Relaxed structures: Fm-3m SrS(100) on R-3m Bi2Se3(0001)

5 cells of SrS(100) on 6 of Bi2Se3(0001), with [011] along [1-210]; the film is strained by +1.2% and −2.6% in the plane and +0.5% along its normal. The learned potential PET-MAD placed the film on the substrate, for up to three pairs of terminations. DFT then relaxed up to 6 Å on each side of the interface, with the rest of the substrate held and the rest of the film rigid, and the same atoms of each slab alone.

The strained slab of Fm-3m SrS(100) alone (30 S and 30 Sr atoms), relaxed in r2SCAN+rVV10:
60
Lattice="4.1476 0 0 0 21.5513 0 0 0 28.8" pbc="T T F"
Sr 3.222 0.866 6.91
S 1.148 3.022 6.865
Sr 3.221 5.174 6.91
S 1.147 7.33 6.864
Sr 3.221 9.485 6.912
S 1.147 11.64 6.867
Sr 3.22 13.795 6.913
S 1.146 15.951 6.867
Sr 3.222 18.105 6.909
S 1.147 20.26 6.864
S 3.217 0.865 9.879
Sr 1.143 3.019 9.86
S 3.217 5.175 9.877
Sr 1.143 7.329 9.86
S 3.218 9.487 9.878
Sr 1.145 11.64 9.859
S 3.217 13.796 9.878
Sr 1.144 15.951 9.861
S 3.217 18.106 9.878
Sr 1.143 20.26 9.859
Sr 3.216 0.863 12.889
S 1.143 3.018 12.889
Sr 3.216 5.173 12.889
S 1.143 7.328 12.889
Sr 3.216 9.483 12.889
S 1.143 11.639 12.889
Sr 3.216 13.794 12.889
S 1.143 15.949 12.889
Sr 3.216 18.104 12.889
S 1.143 20.259 12.889
S 3.216 0.863 15.916
Sr 1.143 3.018 15.916
S 3.216 5.173 15.916
Sr 1.143 7.328 15.916
S 3.216 9.483 15.916
Sr 1.143 11.639 15.916
S 3.216 13.794 15.916
Sr 1.143 15.949 15.916
S 3.216 18.104 15.916
Sr 1.143 20.259 15.916
Sr 3.221 0.867 18.943
S 1.147 3.023 18.927
Sr 3.221 5.177 18.943
S 1.147 7.333 18.927
Sr 3.221 9.487 18.943
S 1.147 11.643 18.927
Sr 3.221 13.797 18.943
S 1.147 15.954 18.927
Sr 3.221 18.108 18.943
S 1.147 20.264 18.927
S 3.222 0.866 21.936
Sr 1.148 3.02 21.891
S 3.222 5.177 21.936
Sr 1.148 7.331 21.891
S 3.222 9.487 21.936
Sr 1.148 11.641 21.891
S 3.222 13.797 21.936
Sr 1.148 15.951 21.891
S 3.222 18.108 21.936
Sr 1.148 20.262 21.891
